Relaxed structures: Pm-3m ScF3(110) on F-43m CdS(110)

1 cell of ScF3(110) on 1 of CdS(110), with [001] along [1-10]; the film is strained by +2.8% and +2.8% in the plane and −2.3% along its normal. The learned potential PET-MAD placed the film on the substrate, for up to three pairs of terminations. DFT then relaxed up to 6 Å on each side of the interface, with the rest of the substrate held and the rest of the film rigid, and the same atoms of each slab alone.

The interface (11 Cd, 21 F, 11 S and 7 Sc atoms), relaxed in r2SCAN+rVV10:
50
Lattice="4.1451 0 0 0 5.862 0 0 0 56" pbc="T T F"
S 2.08 1.59 7.336
Cd 0.007 0.443 7.985
Cd 2.078 2.965 9.433
S 0.005 4.418 9.602
S 2.076 1.511 11.573
Cd 0.003 0.048 11.668
Cd 2.072 2.931 13.678
S 0 4.396 13.678
Cd 0 0 15.75
S 2.072 1.466 15.75
Cd 2.072 2.931 17.823
S 0 4.396 17.823
Cd 0 0 19.895
S 2.072 1.466 19.895
Cd 2.072 2.931 21.968
S 0 4.396 21.968
Cd 4.139 0.038 23.996
S 2.068 1.49 24.058
S 4.142 4.386 26.035
Cd 2.069 2.952 26.162
Cd 0.131 0.076 27.981
S 2.197 1.488 28.218
F 1.689 4.471 28.968
Sc 1.906 3.064 30.292
F 3.971 3.038 30.352
F 1.865 1.481 31.572
F 1.929 4.476 31.724
Sc 1.894 0.121 33.051
F 3.966 0.135 33.053
F 1.892 1.591 34.436
F 1.892 4.522 34.436
Sc 1.892 3.056 35.829
F 3.965 3.056 35.829
F 1.892 1.591 37.221
F 1.892 4.522 37.221
Sc 1.892 0.125 38.614
F 3.965 0.125 38.614
F 1.892 1.591 40.007
F 1.892 4.522 40.007
Sc 1.892 3.056 41.399
F 3.965 3.056 41.399
F 1.892 1.591 42.792
F 1.892 4.522 42.792
F 3.967 0.125 44.127
Sc 1.895 0.125 44.167
F 1.891 4.636 45.642
F 1.892 1.453 45.661
F 3.968 3.041 46.711
Sc 1.896 3.053 46.851
F 1.889 3.089 48.676

The strained slab of Pm-3m ScF3(110) alone (21 F and 7 Sc atoms), relaxed in r2SCAN+rVV10:
28
Lattice="4.1451 0 0 0 5.862 0 0 0 33.6" pbc="T T F"
F 1.878 3.052 6.745
Sc 1.878 3.064 8.557
F 3.951 3.067 8.736
F 1.877 1.472 9.763
F 1.878 4.664 9.755
Sc 1.878 0.132 11.245
F 3.95 0.131 11.285
F 1.877 1.597 12.621
F 1.877 4.528 12.621
Sc 1.877 3.063 14.014
F 3.95 3.063 14.014
F 1.877 1.597 15.406
F 1.877 4.528 15.406
Sc 1.877 0.132 16.799
F 3.95 0.132 16.799
F 1.877 1.597 18.191
F 1.877 4.528 18.191
Sc 1.877 3.063 19.584
F 3.95 3.063 19.584
F 1.877 1.597 20.977
F 1.877 4.528 20.977
F 3.952 0.131 22.312
Sc 1.881 0.131 22.352
F 1.877 1.459 23.846
F 1.876 4.642 23.827
F 3.953 3.047 24.896
Sc 1.881 3.06 25.036
F 1.874 3.096 26.861
